Relaxed structures from a DFT study of pyridine adsorbed on fluorinated monoclinic ZrO2(-111), with 18.0 F per nm²

They can include metastable forms and reference structures, such as a clean host or a free molecule. Learned potentials proposed many of the starting structures, and made any amorphous part.

A slab (C5F48H5NO48Zr36), relaxed in r2SCAN+rVV10 with the first 48 atoms held:
143
Lattice="11.9703 0 0 -4.9808 11.1149 0 0 0 32" pbc="T T F"
F 9.416 1.998 5.005
F 3.769 5.708 5.004
F -1.879 9.416 5
F 6.556 1.361 5.582
F 0.907 5.067 5.582
F 7.224 8.771 5.582
F 2.499 2.95 5.812
F 8.819 6.657 5.812
F 3.168 10.36 5.813
F -0.054 2.424 5.918
F 6.268 6.127 5.92
F 0.618 9.832 5.919
F 1.662 0.015 6.116
F 7.983 3.722 6.116
F 2.332 7.427 6.116
F 10.669 0.321 6.457
F 5.018 4.027 6.457
F -0.633 7.733 6.457
Zr 9.733 2.516 6.792
Zr 4.082 6.221 6.792
Zr -1.568 9.925 6.79
O 4.276 0.652 6.855
O -1.375 4.358 6.854
O 4.945 8.062 6.856
Zr 6.382 0.217 7.083
Zr 0.731 3.923 7.081
Zr 7.05 7.628 7.082
Zr 3.832 2.529 7.253
Zr -1.818 6.235 7.253
Zr 4.502 9.94 7.253
F 8.421 0.907 7.529
F 2.77 4.612 7.528
F -2.88 8.319 7.529
Zr 0.495 0.382 7.725
Zr 6.815 4.087 7.724
Zr 1.165 7.793 7.724
F 1.828 2.098 7.913
F 8.149 5.802 7.914
F 2.499 9.507 7.915
O 5.924 2.207 7.965
O 0.273 5.912 7.965
O 6.593 9.617 7.966
O -0.662 2.122 8.224
O 5.658 5.827 8.225
O 0.008 9.533 8.225
O 8.57 3.279 8.473
O 2.92 6.984 8.473
O -2.73 10.69 8.473
O 3.853 2.959 9.2
O -1.797 6.677 9.191
O 4.52 10.376 9.218
O 6.671 0.248 9.549
O 1.008 3.946 9.51
O 7.319 7.66 9.523
O 0.222 0.292 9.845
O 6.549 3.989 9.84
O 0.895 7.704 9.84
Zr -0.089 5.724 10.12
Zr 5.548 2.028 10.15
Zr 6.211 9.445 10.171
O 4.247 0.467 10.309
Zr -0.279 2.368 10.328
O -1.406 4.169 10.285
Zr 6.037 6.07 10.32
O 4.922 7.869 10.329
Zr 0.397 9.787 10.345
Zr 8.615 3.542 10.523
O 4.068 5.442 10.534
Zr 2.953 7.238 10.536
Zr -2.691 10.949 10.542
O 9.723 1.737 10.571
O -1.567 9.15 10.575
Zr -2.874 7.59 10.736
Zr 8.456 0.156 10.799
Zr 2.794 3.881 10.757
O 1.786 1.909 11.023
O 8.095 5.612 11.024
O 2.459 9.308 11.048
O 7.328 1.96 11.41
O 1.661 5.657 11.365
O -3.968 9.376 11.373
O 4.503 2.96 11.697
O -1.186 6.617 11.666
O 5.133 10.316 11.757
O -0.24 2.685 12.384
O 6.047 6.266 12.398
O 0.462 10.121 12.404
O 8.959 3.787 12.644
O 3.292 7.415 12.634
O 2.636 0.079 12.672
O 2.396 3.709 12.907
O -3.249 7.389 12.879
F 0.804 7.544 12.936
F 0.162 0.136 12.975
O 3.08 11.082 12.99
Zr 1.502 1.837 13.111
Zr 7.82 5.528 13.13
Zr 2.177 9.207 13.137
F 6.491 3.773 13.21
F -0.103 5.015 13.357
F 6.306 8.651 13.383
F 5.533 1.396 13.471
Zr -1.183 7.076 13.613
Zr 7.699 1.976 13.659
Zr 4.427 3.394 13.719
Zr 1.941 5.737 13.749
Zr -3.626 9.397 13.766
Zr 5.228 10.764 13.804
O 9.77 1.567 13.888
O -1.515 8.98 13.891
O 4.005 5.308 14.031
Zr -1.405 3.432 14.083
Zr 4.921 7.09 14.066
Zr -0.713 10.844 14.127
F 4.039 9.139 14.269
F 3.226 1.851 14.434
F -2.358 5.556 14.419
F 0.342 2.187 14.745
F 6.704 5.982 14.758
F 1.052 9.643 14.767
F 2.619 7.285 14.927
F 8.459 3.419 14.964
F -2.759 10.79 15.03
F 0.127 6.692 15.071
F 6.782 10.271 15.053
F 7.243 1.125 15.29
F 1.762 4.595 15.269
F -3.636 8.186 15.259
F 5.346 3.21 15.393
F 4.597 0.192 15.931
F -1.079 3.864 15.903
F 5.143 7.567 15.895
N 4.521 10.961 16.125
H 3.088 9.465 16.241
H 10.935 1.337 16.288
C 10.138 0.816 16.801
C 3.579 10.263 16.775
C 9.832 1.154 18.104
C 3.22 10.532 18.084
H 2.441 9.941 18.547
H 10.37 1.962 18.58
C 8.834 0.447 18.759
H 8.559 0.692 19.777

A slab (C5F48H5NO48Zr36), relaxed in r2SCAN+rVV10 with the first 48 atoms held:
143
Lattice="11.9703 0 0 -4.9808 11.1149 0 0 0 32" pbc="T T F"
F 9.416 1.998 5.005
F 3.769 5.708 5.004
F -1.879 9.416 5
F 6.556 1.361 5.582
F 0.907 5.067 5.582
F 7.224 8.771 5.582
F 2.499 2.95 5.812
F 8.819 6.657 5.812
F 3.168 10.36 5.813
F -0.054 2.424 5.918
F 6.268 6.127 5.92
F 0.618 9.832 5.919
F 1.662 0.015 6.116
F 7.983 3.722 6.116
F 2.332 7.427 6.116
F 10.669 0.321 6.457
F 5.018 4.027 6.457
F -0.633 7.733 6.457
Zr 9.733 2.516 6.792
Zr 4.082 6.221 6.792
Zr -1.568 9.925 6.79
O 4.276 0.652 6.855
O -1.375 4.358 6.854
O 4.945 8.062 6.856
Zr 6.382 0.217 7.083
Zr 0.731 3.923 7.081
Zr 7.05 7.628 7.082
Zr 3.832 2.529 7.253
Zr -1.818 6.235 7.253
Zr 4.502 9.94 7.253
F 8.421 0.907 7.529
F 2.77 4.612 7.528
F -2.88 8.319 7.529
Zr 0.495 0.382 7.725
Zr 6.815 4.087 7.724
Zr 1.165 7.793 7.724
F 1.828 2.098 7.913
F 8.149 5.802 7.914
F 2.499 9.507 7.915
O 5.924 2.207 7.965
O 0.273 5.912 7.965
O 6.593 9.617 7.966
O -0.662 2.122 8.224
O 5.658 5.827 8.225
O 0.008 9.533 8.225
O 8.57 3.279 8.473
O 2.92 6.984 8.473
O -2.73 10.69 8.473
O 3.853 2.959 9.2
O -1.797 6.677 9.191
O 4.519 10.376 9.218
O 6.671 0.248 9.549
O 1.008 3.946 9.51
O 7.319 7.66 9.523
O 0.222 0.292 9.845
O 6.549 3.989 9.84
O 0.895 7.704 9.84
Zr -0.089 5.723 10.12
Zr 5.548 2.028 10.151
Zr 6.21 9.445 10.171
O 4.247 0.466 10.309
Zr -0.279 2.368 10.329
O -1.406 4.169 10.286
Zr 6.037 6.069 10.319
O 4.922 7.868 10.329
Zr 0.397 9.787 10.345
Zr 8.615 3.542 10.523
O 4.068 5.442 10.534
Zr 2.953 7.237 10.536
Zr -2.691 10.948 10.541
O 9.723 1.737 10.571
O -1.567 9.15 10.575
Zr -2.874 7.59 10.735
Zr 8.456 0.155 10.8
Zr 2.794 3.881 10.758
O 1.786 1.908 11.023
O 8.095 5.612 11.023
O 2.459 9.308 11.049
O 7.328 1.959 11.411
O 1.661 5.657 11.366
O -3.968 9.376 11.373
O 4.504 2.961 11.698
O -1.186 6.617 11.666
O 5.133 10.315 11.757
O -0.241 2.683 12.384
O 6.046 6.263 12.398
O 0.463 10.121 12.404
O 8.958 3.785 12.645
O 3.292 7.415 12.634
O 2.635 0.078 12.672
O 2.395 3.708 12.907
O -3.25 7.389 12.878
F 0.803 7.543 12.936
F 0.161 0.134 12.976
O 3.08 11.081 12.991
Zr 1.501 1.836 13.111
Zr 7.82 5.527 13.129
Zr 2.176 9.206 13.138
F 6.492 3.771 13.217
F -0.105 5.014 13.357
F 6.305 8.65 13.383
F 5.532 1.397 13.472
Zr -1.185 7.075 13.613
Zr 7.701 1.974 13.659
Zr 4.426 3.393 13.721
Zr 1.939 5.735 13.749
Zr -3.626 9.396 13.765
Zr 5.227 10.762 13.806
O 9.772 1.564 13.889
O -1.516 8.979 13.89
O 4.003 5.307 14.032
Zr -1.405 3.43 14.086
Zr 4.92 7.088 14.067
Zr -0.713 10.844 14.127
F 4.038 9.137 14.271
F 3.225 1.85 14.434
F -2.36 5.556 14.419
F 0.341 2.185 14.746
F 6.704 5.982 14.757
F 1.05 9.643 14.767
F 2.615 7.285 14.926
F 8.465 3.413 14.968
F -2.76 10.789 15.03
F 0.125 6.691 15.072
F 6.782 10.269 15.053
F 7.239 1.128 15.29
F 1.759 4.593 15.268
F -3.635 8.185 15.258
F 5.338 3.211 15.398
F 4.596 0.191 15.931
F -1.075 3.868 15.904
F 5.139 7.562 15.896
N 4.52 10.956 16.128
H 3.073 9.474 16.236
H 10.949 1.317 16.298
C 10.143 0.806 16.808
C 3.568 10.268 16.773
C 9.832 1.147 18.109
C 3.204 10.539 18.08
H 2.418 9.956 18.539
H 10.375 1.95 18.588
C 8.824 0.449 18.758
H 8.545 0.698 19.774

A slab (C5F48H5NO48Zr36), relaxed in r2SCAN+rVV10 with the first 48 atoms held:
143
Lattice="11.9703 0 0 -4.9808 11.1149 0 0 0 32" pbc="T T F"
F 9.416 1.998 5.005
F 3.769 5.708 5.004
F -1.879 9.416 5
F 6.556 1.361 5.582
F 0.907 5.067 5.582
F 7.224 8.771 5.582
F 2.499 2.95 5.812
F 8.819 6.657 5.812
F 3.168 10.36 5.813
F -0.054 2.424 5.918
F 6.268 6.127 5.92
F 0.618 9.832 5.919
F 1.662 0.015 6.116
F 7.983 3.722 6.116
F 2.332 7.427 6.116
F 10.669 0.321 6.457
F 5.018 4.027 6.457
F -0.633 7.733 6.457
Zr 9.733 2.516 6.792
Zr 4.082 6.221 6.792
Zr -1.568 9.925 6.79
O 4.276 0.652 6.855
O -1.375 4.358 6.854
O 4.945 8.062 6.856
Zr 6.382 0.217 7.083
Zr 0.731 3.923 7.081
Zr 7.05 7.628 7.082
Zr 3.832 2.529 7.253
Zr -1.818 6.235 7.253
Zr 4.502 9.94 7.253
F 8.421 0.907 7.529
F 2.77 4.612 7.528
F -2.88 8.319 7.529
Zr 0.495 0.382 7.725
Zr 6.815 4.087 7.724
Zr 1.165 7.793 7.724
F 1.828 2.098 7.913
F 8.149 5.802 7.914
F 2.499 9.507 7.915
O 5.924 2.207 7.965
O 0.273 5.912 7.965
O 6.593 9.617 7.966
O -0.662 2.122 8.224
O 5.658 5.827 8.225
O 0.008 9.533 8.225
O 8.57 3.279 8.473
O 2.92 6.984 8.473
O -2.73 10.69 8.473
O 3.853 2.959 9.2
O -1.797 6.677 9.191
O 4.52 10.376 9.218
O 6.671 0.248 9.549
O 1.008 3.946 9.51
O 7.319 7.66 9.523
O 0.222 0.292 9.845
O 6.549 3.989 9.84
O 0.895 7.704 9.84
Zr -0.089 5.724 10.12
Zr 5.548 2.028 10.15
Zr 6.211 9.445 10.171
O 4.247 0.466 10.309
Zr -0.279 2.368 10.328
O -1.406 4.169 10.285
Zr 6.037 6.07 10.32
O 4.922 7.868 10.329
Zr 0.397 9.787 10.345
Zr 8.615 3.542 10.523
O 4.068 5.442 10.534
Zr 2.953 7.238 10.536
Zr -2.691 10.948 10.541
O 9.723 1.737 10.571
O -1.567 9.15 10.575
Zr -2.874 7.59 10.735
Zr 8.456 0.156 10.799
Zr 2.794 3.881 10.757
O 1.786 1.908 11.023
O 8.095 5.612 11.023
O 2.459 9.308 11.047
O 7.328 1.96 11.41
O 1.662 5.657 11.366
O -3.968 9.376 11.373
O 4.504 2.96 11.697
O -1.185 6.617 11.666
O 5.133 10.315 11.757
O -0.24 2.684 12.384
O 6.046 6.266 12.398
O 0.463 10.121 12.404
O 8.958 3.786 12.645
O 3.293 7.417 12.634
O 2.635 0.078 12.673
O 2.396 3.708 12.907
O -3.249 7.389 12.878
F 0.805 7.543 12.937
F 0.161 0.135 12.975
O 3.081 11.082 12.989
Zr 1.502 1.837 13.11
Zr 7.82 5.528 13.13
Zr 2.178 9.207 13.137
F 6.491 3.772 13.213
F -0.103 5.014 13.358
F 6.304 8.65 13.383
F 5.533 1.396 13.471
Zr -1.183 7.075 13.613
Zr 7.7 1.976 13.658
Zr 4.427 3.393 13.719
Zr 1.941 5.736 13.75
Zr -3.625 9.395 13.764
Zr 5.228 10.763 13.805
O 9.771 1.566 13.887
O -1.514 8.979 13.89
O 4.005 5.307 14.028
Zr -1.405 3.431 14.085
Zr 4.92 7.09 14.068
Zr -0.713 10.843 14.127
F 4.036 9.14 14.274
F 3.226 1.85 14.434
F -2.358 5.556 14.419
F 0.343 2.188 14.745
F 6.704 5.982 14.758
F 1.051 9.642 14.767
F 2.622 7.282 14.928
F 8.462 3.417 14.965
F -2.758 10.788 15.03
F 0.129 6.69 15.071
F 6.785 10.268 15.052
F 7.243 1.124 15.288
F 1.764 4.593 15.269
F -3.634 8.185 15.257
F 5.342 3.21 15.395
F 4.599 0.192 15.931
F -1.078 3.865 15.904
F 5.143 7.566 15.896
N 4.53 10.965 16.129
H 3.066 9.499 16.243
H 10.973 1.313 16.291
C 10.166 0.808 16.805
C 3.573 10.287 16.778
C 9.865 1.152 18.108
C 3.217 10.564 18.085
H 2.427 9.989 18.548
H 10.42 1.949 18.584
C 8.851 0.466 18.761
H 8.58 0.718 19.778

A slab (C5F48H5NO48Zr36), relaxed in r2SCAN+rVV10 with the first 48 atoms held:
143
Lattice="11.9703 0 0 -4.9808 11.1149 0 0 0 32" pbc="T T F"
F 9.416 1.998 5.005
F 3.769 5.708 5.004
F -1.879 9.416 5
F 6.556 1.361 5.582
F 0.907 5.067 5.582
F 7.224 8.771 5.582
F 2.499 2.95 5.812
F 8.819 6.657 5.812
F 3.168 10.36 5.813
F -0.054 2.424 5.918
F 6.268 6.127 5.92
F 0.618 9.832 5.919
F 1.662 0.015 6.116
F 7.983 3.722 6.116
F 2.332 7.427 6.116
F 10.669 0.321 6.457
F 5.018 4.027 6.457
F -0.633 7.733 6.457
Zr 9.733 2.516 6.792
Zr 4.082 6.221 6.792
Zr -1.568 9.925 6.79
O 4.276 0.652 6.855
O -1.375 4.358 6.854
O 4.945 8.062 6.856
Zr 6.382 0.217 7.083
Zr 0.731 3.923 7.081
Zr 7.05 7.628 7.082
Zr 3.832 2.529 7.253
Zr -1.818 6.235 7.253
Zr 4.502 9.94 7.253
F 8.421 0.907 7.529
F 2.77 4.612 7.528
F -2.88 8.319 7.529
Zr 0.495 0.382 7.725
Zr 6.815 4.087 7.724
Zr 1.165 7.793 7.724
F 1.828 2.098 7.913
F 8.149 5.802 7.914
F 2.499 9.507 7.915
O 5.924 2.207 7.965
O 0.273 5.912 7.965
O 6.593 9.617 7.966
O -0.662 2.122 8.224
O 5.658 5.827 8.225
O 0.008 9.533 8.225
O 8.57 3.279 8.473
O 2.92 6.984 8.473
O -2.73 10.69 8.473
O 3.853 2.976 9.182
O -1.799 6.683 9.192
O 4.51 10.386 9.236
O 6.646 0.188 9.514
O 1.03 3.929 9.493
O 7.321 7.689 9.535
O 0.237 0.287 9.841
O 6.529 4.016 9.823
O 0.9 7.706 9.836
Zr 5.591 2.006 10.1
Zr -0.087 5.706 10.105
O -1.367 4.145 10.243
Zr 6.185 9.467 10.187
O 4.244 0.45 10.299
Zr -0.291 2.349 10.318
Zr 6.046 6.083 10.344
O 4.903 7.887 10.309
Zr 0.394 9.77 10.325
Zr 8.599 3.539 10.541
Zr 2.955 7.239 10.541
Zr -2.68 10.948 10.525
O 9.744 1.733 10.572
O 4.091 5.435 10.612
O -1.579 9.144 10.589
Zr 2.781 3.871 10.72
Zr -2.892 7.57 10.74
Zr 8.428 0.202 10.844
O 8.074 5.634 11.01
O 1.775 1.906 11.061
O 2.442 9.303 11.094
O 7.351 1.971 11.183
O 1.667 5.638 11.347
O -3.978 9.399 11.425
O 4.441 2.856 11.641
O -1.175 6.594 11.649
O 5.186 10.4 11.8
O -0.303 2.457 12.436
O 6.146 6.505 12.412
O 0.437 10.149 12.423
O 9.201 4.005 12.54
O 3.328 7.412 12.645
O 2.647 0.05 12.702
F 6.418 3.98 12.791
O 2.444 3.69 12.918
O -3.206 7.387 12.921
F 0.835 7.514 12.899
O 3.006 11.063 13.045
Zr 1.519 1.842 13.149
Zr 7.853 5.474 13.159
Zr 2.212 9.162 13.178
F 5.776 1.46 13.338
F -0.051 4.939 13.357
F 0.234 0.068 13.486
Zr 4.559 3.398 13.535
Zr -1.137 7.007 13.583
F 6.341 8.843 13.643
Zr -3.501 9.385 13.686
Zr 1.995 5.699 13.767
Zr 5.065 10.845 13.842
O -1.449 8.935 13.865
Zr -1.479 3.374 14.017
O 4.105 5.276 13.989
Zr -0.609 10.81 14.03
Zr 4.983 7.117 14.07
O 9.495 1.632 14.179
F 4.025 9.12 14.342
F 3.448 1.818 14.375
F -2.349 5.594 14.502
F 8.085 3.602 14.657
Zr 7.41 1.621 14.784
F 0.44 2.394 14.772
F 6.72 5.941 14.781
F 0.941 9.448 14.764
F 2.651 7.241 14.929
F 0.19 6.622 15.041
F -2.487 10.746 15.106
F 5.761 3.048 15.189
F 1.886 4.608 15.323
F -3.745 8.448 15.333
F 5.574 0.574 15.522
F 5.897 10.655 15.571
F 3.149 11.095 15.577
F -1.442 3.688 15.908
F 5.142 7.441 15.94
H 6.8 4.001 16.82
N 7.949 2.282 16.944
H 9.217 0.668 17.229
C 7.536 3.476 17.411
C 8.891 1.614 17.636
C 8.035 4.028 18.574
C 9.441 2.114 18.802
H 7.67 4.993 18.897
H 10.208 1.543 19.306
C 9.01 3.34 19.282
H 9.433 3.759 20.186

A slab (C5F48H5NO48Zr36), relaxed in r2SCAN+rVV10 with the first 48 atoms held:
143
Lattice="11.9703 0 0 -4.9808 11.1149 0 0 0 32" pbc="T T F"
F 9.416 1.998 5.005
F 3.769 5.708 5.004
F -1.879 9.416 5
F 6.556 1.361 5.582
F 0.907 5.067 5.582
F 7.224 8.771 5.582
F 2.499 2.95 5.812
F 8.819 6.657 5.812
F 3.168 10.36 5.813
F -0.054 2.424 5.918
F 6.268 6.127 5.92
F 0.618 9.832 5.919
F 1.662 0.015 6.116
F 7.983 3.722 6.116
F 2.332 7.427 6.116
F 10.669 0.321 6.457
F 5.018 4.027 6.457
F -0.633 7.733 6.457
Zr 9.733 2.516 6.792
Zr 4.082 6.221 6.792
Zr -1.568 9.925 6.79
O 4.276 0.652 6.855
O -1.375 4.358 6.854
O 4.945 8.062 6.856
Zr 6.382 0.217 7.083
Zr 0.731 3.923 7.081
Zr 7.05 7.628 7.082
Zr 3.832 2.529 7.253
Zr -1.818 6.235 7.253
Zr 4.502 9.94 7.253
F 8.421 0.907 7.529
F 2.77 4.612 7.528
F -2.88 8.319 7.529
Zr 0.495 0.382 7.725
Zr 6.815 4.087 7.724
Zr 1.165 7.793 7.724
F 1.828 2.098 7.913
F 8.149 5.802 7.914
F 2.499 9.507 7.915
O 5.924 2.207 7.965
O 0.273 5.912 7.965
O 6.593 9.617 7.966
O -0.662 2.122 8.224
O 5.658 5.827 8.225
O 0.008 9.533 8.225
O 8.57 3.279 8.473
O 2.92 6.984 8.473
O -2.73 10.69 8.473
O 3.852 2.962 9.201
O -1.8 6.669 9.198
O 4.521 10.376 9.198
O 6.656 0.243 9.513
O 1.007 3.948 9.518
O 7.324 7.65 9.512
O 0.222 0.289 9.839
O 6.544 3.994 9.84
O 0.894 7.697 9.839
Zr 5.558 2.02 10.129
Zr -0.095 5.726 10.127
Zr 6.227 9.429 10.125
O 4.252 0.462 10.314
Zr -0.282 2.362 10.341
O -1.399 4.167 10.312
Zr 6.035 6.066 10.337
O 4.92 7.871 10.306
Zr 0.384 9.773 10.337
Zr 8.607 3.541 10.545
Zr 2.958 7.247 10.541
Zr -2.696 10.951 10.545
O 9.723 1.736 10.568
O 4.069 5.441 10.565
O -1.581 9.147 10.562
Zr 8.421 0.177 10.749
Zr -2.882 7.59 10.749
Zr 2.772 3.877 10.753
O 1.778 1.904 11.037
O 8.098 5.613 11.035
O 2.445 9.319 11.032
O 7.322 1.958 11.369
O 1.671 5.663 11.378
O -3.983 9.368 11.367
O 4.481 2.933 11.692
O -1.176 6.647 11.677
O 5.145 10.34 11.682
O -0.249 2.624 12.408
O 6.066 6.331 12.406
O 0.411 10.024 12.407
O 2.662 0.076 12.657
O 8.984 3.789 12.661
O 3.34 7.502 12.651
O 2.404 3.682 12.895
O -3.252 7.401 12.903
O 3.07 11.1 12.902
F 0.176 0.097 12.969
F 6.499 3.812 12.958
F 0.847 7.511 12.967
Zr 7.83 5.526 13.144
Zr 2.179 9.229 13.145
Zr 1.51 1.815 13.156
F -0.118 4.993 13.337
F 5.561 1.269 13.353
F 6.22 8.685 13.36
Zr 4.5 3.363 13.637
Zr -1.162 7.071 13.625
Zr 5.162 10.772 13.627
Zr 7.603 1.976 13.793
Zr 1.942 5.678 13.76
Zr -3.707 9.386 13.803
O 9.708 1.54 14.001
O 4.045 5.246 13.985
O -1.603 8.951 14.023
Zr -1.408 3.385 14.107
Zr 4.9 7.087 14.096
Zr -0.745 10.793 14.098
F 3.313 1.859 14.416
F -2.359 5.585 14.434
F 3.969 9.28 14.434
F 0.328 2.163 14.76
F 6.655 5.872 14.759
F 1.016 9.586 14.759
F 5.897 2.925 15.042
F 8.42 3.449 14.982
F 2.736 7.152 14.96
F -2.909 10.873 14.971
F 0.171 6.652 15.065
F 6.504 10.346 15.066
F 1.712 4.502 15.22
F 7.454 0.812 15.288
F 8.092 8.224 15.294
F 4.578 0.195 15.883
F -1.076 3.912 15.892
F 5.217 7.582 15.896
H 4.465 2.358 17.006
H 5.329 4.695 17.087
C 3.815 3.178 17.297
C 4.299 4.482 17.35
N 2.561 2.84 17.616
C 3.444 5.489 17.787
H 3.788 6.514 17.847
C 1.755 3.817 18.029
C 2.149 5.147 18.141
H 0.738 3.525 18.272
H 1.445 5.894 18.486
